Relaxed structures from a DFT study of H at the Σ9 (114)[1-10] symmetric tilt grain boundary in fcc Ir

They can include metastable forms and reference structures, such as a clean host or a free molecule. Learned potentials proposed many of the starting structures, and made any amorphous part.

A periodic cell (HIr200), relaxed in r2SCAN with the first 36 atoms held:
201
Lattice="10.8752 0 0 5.4376 11.5349 0 0 0 23.2829" pbc="T T T"
Ir 4.758 9.458 0.509
Ir 7.477 9.458 0.509
Ir 10.196 9.458 0.509
Ir 12.914 9.458 0.509
Ir 3.399 4.571 0.567
Ir 6.117 4.571 0.567
Ir 8.836 4.571 0.567
Ir 11.555 4.571 0.567
Ir 0.68 0.226 0.78
Ir 3.399 0.226 0.78
Ir 6.117 0.226 0.78
Ir 8.836 0.226 0.78
Ir 6.117 7.232 1.702
Ir 8.836 7.232 1.702
Ir 11.555 7.232 1.702
Ir 14.274 7.232 1.702
Ir 2.039 2.496 1.785
Ir 4.758 2.496 1.785
Ir 7.477 2.496 1.785
Ir 10.196 2.496 1.785
Ir 4.758 4.405 21.476
Ir 7.477 4.405 21.476
Ir 10.196 4.405 21.476
Ir 12.914 4.405 21.476
Ir 6.117 8.802 21.663
Ir 8.836 8.802 21.663
Ir 11.555 8.802 21.663
Ir 14.274 8.802 21.663
Ir 2.039 1.825 22.407
Ir 4.758 1.825 22.407
Ir 7.477 1.825 22.407
Ir 10.196 1.825 22.407
Ir 4.758 6.691 22.827
Ir 7.477 6.691 22.827
Ir 10.196 6.691 22.827
Ir 12.914 6.691 22.827
Ir 6.119 9.692 2.72
Ir 8.838 9.692 2.72
Ir 11.556 9.692 2.72
Ir 14.275 9.692 2.72
Ir 4.759 5.189 2.882
Ir 7.478 5.187 2.881
Ir 10.197 5.187 2.881
Ir 12.915 5.187 2.881
Ir 0.679 0.716 3.382
Ir 3.398 0.716 3.382
Ir 6.116 0.716 3.382
Ir 8.835 0.716 3.382
Ir 4.758 7.766 3.959
Ir 7.477 7.765 3.96
Ir 10.196 7.764 3.96
Ir 12.915 7.766 3.96
Ir 3.4 3.269 4.178
Ir 6.119 3.269 4.178
Ir 8.837 3.269 4.178
Ir 11.556 3.269 4.178
Ir 7.482 10.376 4.881
Ir 10.197 10.377 4.888
Ir 12.911 10.376 4.881
Ir 15.634 10.379 4.885
Ir 3.399 5.838 5.203
Ir 6.118 5.838 5.204
Ir 8.836 5.838 5.203
Ir 11.556 5.838 5.203
Ir 2.041 1.363 5.62
Ir 4.76 1.366 5.618
Ir 7.478 1.363 5.62
Ir 10.197 1.366 5.619
Ir 6.119 8.441 6.207
Ir 8.837 8.441 6.208
Ir 11.556 8.441 6.208
Ir 14.275 8.441 6.207
Ir 2.039 3.891 6.458
Ir 4.758 3.89 6.458
Ir 7.476 3.891 6.458
Ir 10.195 3.893 6.457
Ir 6.124 10.97 7.123
Ir 8.838 10.967 7.134
Ir 11.556 10.967 7.134
Ir 14.271 10.97 7.123
Ir 4.759 6.516 7.486
Ir 7.478 6.518 7.487
Ir 10.197 6.52 7.487
Ir 12.915 6.518 7.487
Ir 3.401 1.949 7.902
Ir 6.115 1.948 7.902
Ir 8.83 1.958 7.893
Ir 11.562 1.958 7.893
Ir 4.758 9.04 8.514
Ir 7.477 9.043 8.516
Ir 10.196 9.043 8.517
Ir 12.915 9.043 8.516
Ir 3.399 4.576 8.635
Ir 6.117 4.576 8.635
Ir 8.836 4.581 8.634
Ir 11.556 4.581 8.635
Ir 10.198 0.05 9.401
Ir 2.044 0.088 9.441
Ir 4.761 0.09 9.439
Ir 7.477 0.088 9.44
Ir 3.399 7.124 9.828
Ir 6.118 7.124 9.827
Ir 8.838 7.128 9.83
Ir 11.556 7.128 9.83
Ir 2.044 2.733 10.017
Ir 4.758 2.731 10.02
Ir 7.473 2.733 10.016
Ir 10.196 2.743 10.015
Ir 6.128 9.686 10.776
Ir 8.839 9.703 10.769
Ir 11.557 9.703 10.769
Ir 14.268 9.686 10.776
H 10.188 0.948 10.896
Ir 3.402 4.848 11.186
Ir 6.116 4.848 11.186
Ir 8.834 4.848 11.186
Ir 11.558 4.847 11.186
Ir 3.401 2.088 12.155
Ir 6.116 2.088 12.155
Ir 8.817 2.165 12.186
Ir 11.574 2.165 12.186
Ir 4.758 6.978 12.203
Ir 7.476 6.974 12.204
Ir 10.196 6.967 12.205
Ir 12.916 6.974 12.204
Ir 7.481 11.317 12.413
Ir 10.198 11.316 12.41
Ir 12.915 11.317 12.413
Ir 15.635 11.298 12.455
Ir 4.759 4.31 13.349
Ir 2.043 4.315 13.352
Ir 7.475 4.315 13.352
Ir 10.196 4.316 13.354
Ir 6.118 9.041 13.446
Ir 8.837 9.043 13.437
Ir 11.555 9.043 13.437
Ir 14.275 9.042 13.446
Ir 2.042 1.839 14.368
Ir 4.758 1.842 14.366
Ir 7.473 1.838 14.368
Ir 10.195 1.839 14.37
Ir 3.401 6.358 14.523
Ir 6.117 6.358 14.523
Ir 8.835 6.36 14.524
Ir 11.557 6.36 14.524
Ir 7.48 10.825 15.03
Ir 10.197 10.823 15.026
Ir 12.913 10.825 15.03
Ir 15.634 10.825 15.038
Ir 3.399 3.769 15.606
Ir 6.117 3.77 15.606
Ir 8.835 3.769 15.607
Ir 11.556 3.769 15.607
Ir 4.758 8.273 15.83
Ir 7.476 8.272 15.826
Ir 10.196 8.27 15.824
Ir 12.916 8.272 15.826
Ir 0.682 1.16 16.539
Ir 3.401 1.158 16.539
Ir 6.115 1.158 16.539
Ir 8.834 1.16 16.539
Ir 4.758 5.697 16.846
Ir 7.477 5.697 16.846
Ir 10.196 5.697 16.845
Ir 12.915 5.697 16.846
Ir 6.119 10.171 17.27
Ir 8.837 10.17 17.267
Ir 11.555 10.17 17.267
Ir 14.273 10.171 17.269
Ir 2.04 3.095 17.855
Ir 4.758 3.095 17.855
Ir 7.476 3.095 17.856
Ir 10.196 3.095 17.856
Ir 6.117 7.643 18.103
Ir 8.836 7.642 18.102
Ir 11.555 7.642 18.102
Ir 14.273 7.643 18.103
Ir 2.039 0.565 18.784
Ir 4.758 0.565 18.787
Ir 7.477 0.565 18.784
Ir 10.196 0.565 18.783
Ir 3.399 5.016 19.133
Ir 6.117 5.017 19.132
Ir 8.836 5.016 19.132
Ir 11.555 5.016 19.132
Ir 4.758 9.58 19.546
Ir 7.478 9.58 19.547
Ir 10.196 9.579 19.545
Ir 12.913 9.58 19.547
Ir 3.397 2.491 20.163
Ir 6.117 2.491 20.163
Ir 8.835 2.491 20.162
Ir 11.554 2.491 20.162
Ir 4.757 6.957 20.279
Ir 7.476 6.956 20.279
Ir 10.195 6.955 20.279
Ir 12.913 6.956 20.279
Ir 6.118 11.437 21.086
Ir 8.836 11.437 21.084
Ir 11.555 11.437 21.084
Ir 14.274 11.437 21.086

A periodic cell (HIr200), relaxed in r2SCAN with the first 36 atoms held:
201
Lattice="10.8752 0 0 5.4376 11.5349 0 0 0 23.2829" pbc="T T T"
Ir 4.758 9.458 0.509
Ir 7.477 9.458 0.509
Ir 10.196 9.458 0.509
Ir 12.914 9.458 0.509
Ir 3.399 4.571 0.567
Ir 6.117 4.571 0.567
Ir 8.836 4.571 0.567
Ir 11.555 4.571 0.567
Ir 0.68 0.226 0.78
Ir 3.399 0.226 0.78
Ir 6.117 0.226 0.78
Ir 8.836 0.226 0.78
Ir 6.117 7.232 1.702
Ir 8.836 7.232 1.702
Ir 11.555 7.232 1.702
Ir 14.274 7.232 1.702
Ir 2.039 2.496 1.785
Ir 4.758 2.496 1.785
Ir 7.477 2.496 1.785
Ir 10.196 2.496 1.785
Ir 4.758 4.405 21.476
Ir 7.477 4.405 21.476
Ir 10.196 4.405 21.476
Ir 12.914 4.405 21.476
Ir 6.117 8.802 21.663
Ir 8.836 8.802 21.663
Ir 11.555 8.802 21.663
Ir 14.274 8.802 21.663
Ir 2.039 1.825 22.407
Ir 4.758 1.825 22.407
Ir 7.477 1.825 22.407
Ir 10.196 1.825 22.407
Ir 4.758 6.691 22.827
Ir 7.477 6.691 22.827
Ir 10.196 6.691 22.827
Ir 12.914 6.691 22.827
Ir 6.119 9.698 2.718
Ir 8.837 9.698 2.719
Ir 11.556 9.698 2.719
Ir 14.276 9.698 2.719
Ir 4.759 5.193 2.882
Ir 7.477 5.194 2.882
Ir 10.197 5.194 2.882
Ir 12.916 5.194 2.883
Ir 0.679 0.721 3.383
Ir 3.398 0.721 3.382
Ir 6.117 0.721 3.382
Ir 8.836 0.721 3.382
Ir 4.759 7.773 3.958
Ir 7.478 7.773 3.958
Ir 10.197 7.774 3.959
Ir 12.916 7.775 3.959
Ir 3.4 3.276 4.176
Ir 6.119 3.276 4.176
Ir 8.838 3.276 4.176
Ir 11.556 3.276 4.176
Ir 7.478 10.385 4.886
Ir 10.197 10.385 4.886
Ir 12.917 10.386 4.886
Ir 15.635 10.384 4.886
Ir 3.398 5.851 5.206
Ir 6.118 5.85 5.206
Ir 8.837 5.85 5.204
Ir 11.556 5.85 5.204
Ir 2.042 1.375 5.615
Ir 4.761 1.375 5.613
Ir 7.48 1.376 5.613
Ir 10.199 1.374 5.615
Ir 6.118 8.45 6.208
Ir 8.837 8.449 6.207
Ir 11.557 8.451 6.208
Ir 14.276 8.45 6.207
Ir 2.039 3.904 6.454
Ir 4.758 3.904 6.454
Ir 7.477 3.905 6.454
Ir 10.196 3.904 6.454
Ir 6.119 10.979 7.131
Ir 8.838 10.979 7.131
Ir 11.558 10.98 7.129
Ir 14.278 10.981 7.13
Ir 4.759 6.53 7.493
Ir 7.477 6.531 7.492
Ir 10.196 6.529 7.49
Ir 12.917 6.532 7.495
Ir 3.4 1.968 7.89
Ir 6.119 1.969 7.887
Ir 8.839 1.972 7.888
Ir 11.557 1.966 7.893
Ir 10.194 9.05 8.513
Ir 4.759 9.052 8.517
Ir 7.477 9.053 8.516
Ir 12.918 9.057 8.513
Ir 3.4 4.585 8.632
Ir 6.118 4.588 8.632
Ir 8.836 4.588 8.634
Ir 11.555 4.59 8.633
Ir 2.04 0.113 9.425
Ir 4.762 0.118 9.411
Ir 7.491 0.126 9.406
Ir 10.201 0.11 9.427
Ir 3.399 7.147 9.849
Ir 6.119 7.145 9.846
Ir 8.836 7.145 9.844
Ir 11.563 7.125 9.825
Ir 2.042 2.736 10.012
Ir 4.761 2.736 10.012
Ir 7.475 2.738 10.012
Ir 10.195 2.735 10.012
Ir 11.569 9.771 10.74
Ir 6.123 9.733 10.76
Ir 14.273 9.736 10.759
Ir 8.83 9.755 10.753
Ir 3.403 4.836 11.181
Ir 6.119 4.841 11.182
Ir 8.836 4.833 11.185
Ir 11.559 4.821 11.185
H 10.767 8.526 11.887
Ir 3.398 2.105 12.152
Ir 6.119 2.104 12.151
Ir 8.838 2.107 12.153
Ir 11.554 2.109 12.154
Ir 10.184 6.891 12.231
Ir 12.937 6.909 12.227
Ir 4.76 6.957 12.214
Ir 7.469 6.952 12.215
Ir 7.474 11.326 12.425
Ir 10.191 11.338 12.434
Ir 12.924 11.333 12.424
Ir 15.634 11.319 12.423
Ir 4.762 4.304 13.349
Ir 2.044 4.301 13.351
Ir 7.475 4.302 13.35
Ir 10.196 4.282 13.352
Ir 6.116 9.035 13.421
Ir 8.815 9.049 13.436
Ir 14.276 9.044 13.412
Ir 11.569 9.018 13.486
Ir 2.039 1.831 14.364
Ir 4.759 1.833 14.361
Ir 7.477 1.831 14.363
Ir 10.195 1.822 14.364
Ir 3.403 6.344 14.535
Ir 6.117 6.345 14.532
Ir 8.834 6.338 14.537
Ir 11.556 6.331 14.543
Ir 7.475 10.81 15.026
Ir 10.193 10.818 15.032
Ir 12.913 10.81 15.02
Ir 15.633 10.811 15.028
Ir 3.4 3.759 15.606
Ir 6.117 3.76 15.605
Ir 8.835 3.757 15.606
Ir 11.555 3.757 15.605
Ir 4.758 8.261 15.826
Ir 7.476 8.26 15.828
Ir 10.193 8.262 15.827
Ir 12.915 8.26 15.828
Ir 0.68 1.148 16.535
Ir 3.398 1.153 16.535
Ir 6.118 1.154 16.535
Ir 8.837 1.153 16.537
Ir 4.759 5.686 16.852
Ir 7.477 5.687 16.851
Ir 10.195 5.686 16.852
Ir 12.916 5.687 16.851
Ir 6.117 10.161 17.265
Ir 8.835 10.165 17.267
Ir 11.555 10.166 17.267
Ir 14.272 10.163 17.264
Ir 2.039 3.089 17.854
Ir 4.758 3.089 17.855
Ir 7.477 3.089 17.855
Ir 10.196 3.09 17.855
Ir 6.116 7.635 18.103
Ir 8.836 7.636 18.103
Ir 11.554 7.636 18.102
Ir 14.273 7.635 18.104
Ir 2.04 0.56 18.782
Ir 4.758 0.56 18.782
Ir 7.477 0.56 18.782
Ir 10.196 0.56 18.782
Ir 3.399 5.01 19.135
Ir 6.117 5.009 19.137
Ir 8.836 5.011 19.135
Ir 11.555 5.011 19.134
Ir 4.758 9.576 19.544
Ir 7.477 9.576 19.545
Ir 10.195 9.577 19.546
Ir 12.914 9.577 19.545
Ir 3.398 2.487 20.162
Ir 6.116 2.487 20.163
Ir 8.835 2.488 20.162
Ir 11.554 2.488 20.162
Ir 4.757 6.953 20.28
Ir 7.476 6.953 20.28
Ir 10.194 6.954 20.279
Ir 12.914 6.954 20.279
Ir 6.118 11.436 21.083
Ir 8.836 11.435 21.084
Ir 11.555 11.436 21.084
Ir 14.274 11.435 21.083

A periodic cell (HIr200), relaxed in r2SCAN with the first 36 atoms held:
201
Lattice="10.8752 0 0 5.4376 11.5349 0 0 0 23.2829" pbc="T T T"
Ir 4.758 9.458 0.509
Ir 7.477 9.458 0.509
Ir 10.196 9.458 0.509
Ir 12.914 9.458 0.509
Ir 3.399 4.571 0.567
Ir 6.117 4.571 0.567
Ir 8.836 4.571 0.567
Ir 11.555 4.571 0.567
Ir 0.68 0.226 0.78
Ir 3.399 0.226 0.78
Ir 6.117 0.226 0.78
Ir 8.836 0.226 0.78
Ir 6.117 7.232 1.702
Ir 8.836 7.232 1.702
Ir 11.555 7.232 1.702
Ir 14.274 7.232 1.702
Ir 2.039 2.496 1.785
Ir 4.758 2.496 1.785
Ir 7.477 2.496 1.785
Ir 10.196 2.496 1.785
Ir 4.758 4.405 21.476
Ir 7.477 4.405 21.476
Ir 10.196 4.405 21.476
Ir 12.914 4.405 21.476
Ir 6.117 8.802 21.663
Ir 8.836 8.802 21.663
Ir 11.555 8.802 21.663
Ir 14.274 8.802 21.663
Ir 2.039 1.825 22.407
Ir 4.758 1.825 22.407
Ir 7.477 1.825 22.407
Ir 10.196 1.825 22.407
Ir 4.758 6.691 22.827
Ir 7.477 6.691 22.827
Ir 10.196 6.691 22.827
Ir 12.914 6.691 22.827
Ir 6.118 9.697 2.719
Ir 8.837 9.697 2.719
Ir 11.556 9.697 2.72
Ir 14.275 9.697 2.719
Ir 4.759 5.193 2.883
Ir 7.477 5.193 2.882
Ir 10.196 5.193 2.882
Ir 12.915 5.193 2.883
Ir 0.679 0.719 3.382
Ir 3.397 0.719 3.382
Ir 6.116 0.72 3.382
Ir 8.835 0.72 3.382
Ir 4.758 7.772 3.959
Ir 7.477 7.771 3.958
Ir 10.196 7.772 3.959
Ir 12.915 7.772 3.959
Ir 3.399 3.275 4.176
Ir 6.118 3.275 4.175
Ir 8.837 3.275 4.176
Ir 11.556 3.275 4.176
Ir 7.478 10.382 4.886
Ir 10.196 10.383 4.886
Ir 12.915 10.382 4.886
Ir 15.634 10.383 4.886
Ir 3.399 5.848 5.205
Ir 6.117 5.848 5.206
Ir 8.837 5.848 5.206
Ir 11.555 5.848 5.205
Ir 2.041 1.373 5.615
Ir 4.76 1.373 5.614
Ir 7.478 1.373 5.613
Ir 10.197 1.373 5.614
Ir 6.119 8.447 6.208
Ir 8.837 8.447 6.208
Ir 11.556 8.447 6.208
Ir 14.275 8.447 6.208
Ir 2.039 3.902 6.454
Ir 4.757 3.901 6.454
Ir 7.476 3.901 6.454
Ir 10.196 3.902 6.454
Ir 6.12 10.977 7.131
Ir 8.836 10.977 7.131
Ir 11.556 10.977 7.13
Ir 14.276 10.977 7.13
Ir 4.759 6.529 7.494
Ir 7.477 6.527 7.493
Ir 10.196 6.529 7.494
Ir 12.915 6.529 7.495
Ir 3.398 1.964 7.891
Ir 6.117 1.965 7.888
Ir 8.836 1.965 7.888
Ir 11.555 1.964 7.891
Ir 7.477 9.049 8.516
Ir 12.915 9.05 8.516
Ir 4.76 9.051 8.514
Ir 10.195 9.051 8.514
Ir 3.399 4.584 8.632
Ir 6.117 4.584 8.632
Ir 8.836 4.584 8.632
Ir 11.554 4.584 8.632
Ir 2.042 0.107 9.426
Ir 4.755 0.112 9.421
Ir 7.48 0.114 9.417
Ir 10.204 0.112 9.421
Ir 3.401 7.141 9.843
Ir 6.117 7.144 9.846
Ir 8.838 7.145 9.846
Ir 11.554 7.141 9.843
Ir 2.039 2.732 10.01
Ir 4.762 2.732 10.011
Ir 7.477 2.734 10.011
Ir 10.192 2.733 10.011
Ir 11.546 9.761 10.746
Ir 14.287 9.761 10.747
Ir 6.117 9.731 10.759
Ir 8.841 9.731 10.759
Ir 3.403 4.823 11.182
Ir 6.12 4.836 11.181
Ir 8.835 4.837 11.181
Ir 11.551 4.824 11.182
Ir 3.397 2.114 12.154
Ir 6.115 2.113 12.153
Ir 8.838 2.113 12.153
Ir 11.557 2.114 12.154
Ir 4.771 6.935 12.214
Ir 10.183 6.935 12.215
Ir 12.915 6.855 12.224
Ir 7.477 6.955 12.214
H 12.914 8.639 12.25
Ir 7.479 11.321 12.42
Ir 10.189 11.336 12.417
Ir 15.643 11.336 12.417
Ir 12.916 11.354 12.421
Ir 2.04 4.282 13.353
Ir 4.763 4.302 13.351
Ir 7.477 4.306 13.35
Ir 10.192 4.302 13.352
Ir 6.118 9.04 13.416
Ir 8.835 9.04 13.416
Ir 11.52 9.041 13.452
Ir 14.309 9.04 13.452
Ir 2.039 1.821 14.364
Ir 4.757 1.831 14.363
Ir 7.476 1.834 14.361
Ir 10.196 1.831 14.363
Ir 3.402 6.335 14.54
Ir 6.12 6.346 14.533
Ir 8.835 6.346 14.533
Ir 11.553 6.335 14.54
Ir 7.477 10.81 15.027
Ir 10.197 10.809 15.02
Ir 12.915 10.822 15.03
Ir 15.633 10.809 15.019
Ir 3.398 3.757 15.605
Ir 6.118 3.76 15.606
Ir 8.835 3.76 15.606
Ir 11.554 3.757 15.605
Ir 4.76 8.26 15.83
Ir 7.477 8.261 15.826
Ir 10.193 8.26 15.83
Ir 12.914 8.264 15.827
Ir 0.679 1.151 16.536
Ir 3.398 1.151 16.536
Ir 6.116 1.153 16.535
Ir 8.837 1.153 16.535
Ir 4.759 5.687 16.851
Ir 7.477 5.686 16.852
Ir 10.195 5.687 16.851
Ir 12.915 5.686 16.852
Ir 6.117 10.162 17.264
Ir 8.837 10.162 17.264
Ir 11.556 10.165 17.265
Ir 14.274 10.165 17.265
Ir 2.039 3.09 17.855
Ir 4.758 3.089 17.854
Ir 7.477 3.089 17.855
Ir 10.195 3.089 17.854
Ir 6.118 7.635 18.104
Ir 8.834 7.635 18.104
Ir 11.555 7.637 18.101
Ir 14.272 7.637 18.101
Ir 2.039 0.56 18.782
Ir 4.758 0.56 18.782
Ir 7.477 0.56 18.782
Ir 10.195 0.56 18.782
Ir 3.398 5.011 19.135
Ir 6.118 5.01 19.136
Ir 8.836 5.01 19.136
Ir 11.555 5.011 19.135
Ir 4.758 9.576 19.545
Ir 7.477 9.576 19.544
Ir 10.196 9.576 19.545
Ir 12.914 9.577 19.545
Ir 3.398 2.488 20.162
Ir 6.116 2.487 20.162
Ir 8.835 2.487 20.163
Ir 11.554 2.488 20.162
Ir 4.757 6.953 20.279
Ir 7.476 6.953 20.28
Ir 10.194 6.953 20.279
Ir 12.913 6.955 20.278
Ir 6.117 11.436 21.082
Ir 8.836 11.436 21.082
Ir 11.555 11.436 21.084
Ir 14.274 11.436 21.084

A periodic cell (HIr200), relaxed in r2SCAN with the first 36 atoms held:
201
Lattice="10.8752 0 0 5.4376 11.5349 0 0 0 23.2829" pbc="T T T"
Ir 4.758 9.458 0.509
Ir 7.477 9.458 0.509
Ir 10.196 9.458 0.509
Ir 12.914 9.458 0.509
Ir 3.399 4.571 0.567
Ir 6.117 4.571 0.567
Ir 8.836 4.571 0.567
Ir 11.555 4.571 0.567
Ir 0.68 0.226 0.78
Ir 3.399 0.226 0.78
Ir 6.117 0.226 0.78
Ir 8.836 0.226 0.78
Ir 6.117 7.232 1.702
Ir 8.836 7.232 1.702
Ir 11.555 7.232 1.702
Ir 14.274 7.232 1.702
Ir 2.039 2.496 1.785
Ir 4.758 2.496 1.785
Ir 7.477 2.496 1.785
Ir 10.196 2.496 1.785
Ir 4.758 4.405 21.476
Ir 7.477 4.405 21.476
Ir 10.196 4.405 21.476
Ir 12.914 4.405 21.476
Ir 6.117 8.802 21.663
Ir 8.836 8.802 21.663
Ir 11.555 8.802 21.663
Ir 14.274 8.802 21.663
Ir 2.039 1.825 22.407
Ir 4.758 1.825 22.407
Ir 7.477 1.825 22.407
Ir 10.196 1.825 22.407
Ir 4.758 6.691 22.827
Ir 7.477 6.691 22.827
Ir 10.196 6.691 22.827
Ir 12.914 6.691 22.827
Ir 6.119 9.698 2.719
Ir 8.837 9.698 2.719
Ir 11.556 9.698 2.719
Ir 14.275 9.698 2.719
Ir 4.759 5.192 2.88
Ir 7.477 5.193 2.882
Ir 10.196 5.194 2.882
Ir 12.916 5.194 2.883
Ir 0.679 0.721 3.383
Ir 3.398 0.721 3.382
Ir 6.117 0.721 3.382
Ir 8.836 0.721 3.382
Ir 4.758 7.773 3.958
Ir 7.477 7.774 3.959
Ir 10.196 7.774 3.958
Ir 12.916 7.774 3.959
Ir 3.399 3.276 4.177
Ir 6.119 3.276 4.176
Ir 8.838 3.276 4.176
Ir 11.556 3.277 4.175
Ir 7.478 10.386 4.886
Ir 10.197 10.385 4.886
Ir 12.916 10.386 4.885
Ir 15.635 10.385 4.886
Ir 8.836 5.849 5.203
Ir 11.557 5.85 5.202
Ir 3.399 5.85 5.205
Ir 6.117 5.85 5.206
Ir 2.042 1.375 5.616
Ir 4.76 1.375 5.613
Ir 7.479 1.376 5.613
Ir 10.198 1.374 5.615
Ir 6.117 8.45 6.208
Ir 8.836 8.45 6.208
Ir 14.275 8.45 6.208
Ir 11.556 8.451 6.208
Ir 2.038 3.903 6.454
Ir 4.757 3.904 6.454
Ir 7.477 3.904 6.454
Ir 10.196 3.902 6.454
Ir 6.118 10.978 7.131
Ir 8.837 10.979 7.132
Ir 11.557 10.98 7.131
Ir 14.277 10.98 7.131
Ir 4.758 6.53 7.492
Ir 7.477 6.531 7.491
Ir 10.194 6.527 7.48
Ir 12.915 6.535 7.495
Ir 3.399 1.969 7.89
Ir 6.119 1.97 7.888
Ir 8.84 1.972 7.887
Ir 11.557 1.967 7.893
Ir 4.758 9.052 8.519
Ir 7.474 9.054 8.517
Ir 10.19 9.055 8.508
Ir 12.92 9.06 8.512
Ir 3.4 4.586 8.632
Ir 6.117 4.587 8.632
Ir 8.836 4.59 8.634
Ir 11.555 4.595 8.635
Ir 2.039 0.113 9.424
Ir 4.761 0.119 9.412
Ir 7.49 0.126 9.402
Ir 10.2 0.111 9.427
Ir 3.401 7.147 9.85
Ir 6.117 7.146 9.848
Ir 8.82 7.131 9.835
Ir 11.565 7.102 9.813
Ir 2.042 2.736 10.012
Ir 4.761 2.736 10.013
Ir 7.476 2.739 10.013
Ir 10.195 2.736 10.012
Ir 6.122 9.734 10.761
Ir 14.271 9.738 10.76
Ir 8.829 9.756 10.752
Ir 11.567 9.789 10.76
Ir 3.403 4.835 11.182
Ir 6.119 4.841 11.183
Ir 8.834 4.83 11.186
Ir 11.559 4.812 11.191
H 10.83 8.161 11.208
Ir 3.399 2.102 12.152
Ir 6.118 2.098 12.15
Ir 8.837 2.104 12.153
Ir 11.555 2.109 12.155
Ir 12.939 6.909 12.245
Ir 4.76 6.956 12.214
Ir 7.471 6.953 12.219
Ir 10.183 6.906 12.254
Ir 7.474 11.324 12.43
Ir 10.189 11.325 12.444
Ir 12.924 11.329 12.436
Ir 15.636 11.318 12.425
Ir 4.762 4.301 13.35
Ir 2.045 4.3 13.353
Ir 7.476 4.301 13.351
Ir 10.196 4.282 13.353
Ir 6.119 9.033 13.423
Ir 8.837 9.049 13.413
Ir 14.274 9.04 13.411
Ir 11.565 9.033 13.458
Ir 2.04 1.83 14.364
Ir 4.758 1.833 14.362
Ir 7.476 1.832 14.363
Ir 10.195 1.822 14.364
Ir 3.404 6.341 14.538
Ir 6.118 6.343 14.533
Ir 8.836 6.338 14.536
Ir 11.556 6.331 14.544
Ir 7.476 10.808 15.027
Ir 10.194 10.812 15.031
Ir 12.915 10.81 15.025
Ir 15.635 10.81 15.029
Ir 3.401 3.757 15.607
Ir 6.117 3.76 15.606
Ir 8.835 3.756 15.607
Ir 11.555 3.756 15.606
Ir 4.759 8.261 15.825
Ir 7.478 8.26 15.826
Ir 10.195 8.26 15.823
Ir 12.915 8.261 15.824
Ir 0.68 1.148 16.535
Ir 3.399 1.153 16.535
Ir 6.118 1.153 16.535
Ir 8.836 1.151 16.536
Ir 4.759 5.686 16.852
Ir 7.476 5.686 16.852
Ir 10.195 5.685 16.853
Ir 12.916 5.685 16.852
Ir 6.118 10.161 17.265
Ir 8.836 10.163 17.265
Ir 11.555 10.164 17.266
Ir 14.274 10.162 17.264
Ir 2.039 3.088 17.855
Ir 4.759 3.088 17.856
Ir 7.477 3.088 17.856
Ir 10.196 3.089 17.855
Ir 6.117 7.634 18.102
Ir 8.836 7.635 18.102
Ir 11.555 7.636 18.101
Ir 14.273 7.635 18.102
Ir 2.04 0.559 18.782
Ir 4.758 0.559 18.782
Ir 7.476 0.559 18.782
Ir 10.195 0.559 18.782
Ir 3.399 5.01 19.136
Ir 6.117 5.008 19.14
Ir 8.836 5.011 19.135
Ir 11.555 5.011 19.134
Ir 4.758 9.576 19.545
Ir 7.477 9.576 19.545
Ir 10.195 9.576 19.545
Ir 12.915 9.576 19.546
Ir 3.398 2.487 20.163
Ir 6.116 2.486 20.163
Ir 8.835 2.487 20.162
Ir 11.554 2.487 20.162
Ir 4.757 6.953 20.279
Ir 7.476 6.953 20.279
Ir 10.195 6.954 20.278
Ir 12.914 6.954 20.278
Ir 6.118 11.435 21.083
Ir 8.836 11.435 21.084
Ir 11.555 11.435 21.084
Ir 14.274 11.435 21.083
